Relaxed crystal structures

Ni2BiS (P-6m2), relaxed in r2SCAN:
{"group": "P-6m2", "cell": {"a": 3.728, "c": 5.432}, "sites": [["Ni", "2g", 0, 0, 0.2211], ["S", "1c", "1/3", "2/3", 0], ["Bi", "1f", "2/3", "1/3", 0.5]]}

TmNi2P2 (I4/mmm), relaxed in r2SCAN:
{"group": "I4/mmm", "cell": {"a": 3.828, "c": 9.248}, "sites": [["Tm", "2a", 0, 0, 0], ["Ni", "4d", 0, 0.5, 0.25], ["P", "4e", 0, 0, 0.3773]]}

Ti2Ni2Sn (P42/mnm), relaxed in r2SCAN:
{"group": "P4_2/mnm", "cell": {"a": 6.767, "c": 6.413}, "sites": [["Ti", "4f", 0.1453, 0.1453, 0], ["Ti", "4g", 0.3168, 0.6832, 0], ["Ni", "8j", 0.3722, 0.3722, 0.2056], ["Sn", "4d", 0, 0.5, 0.25]]}
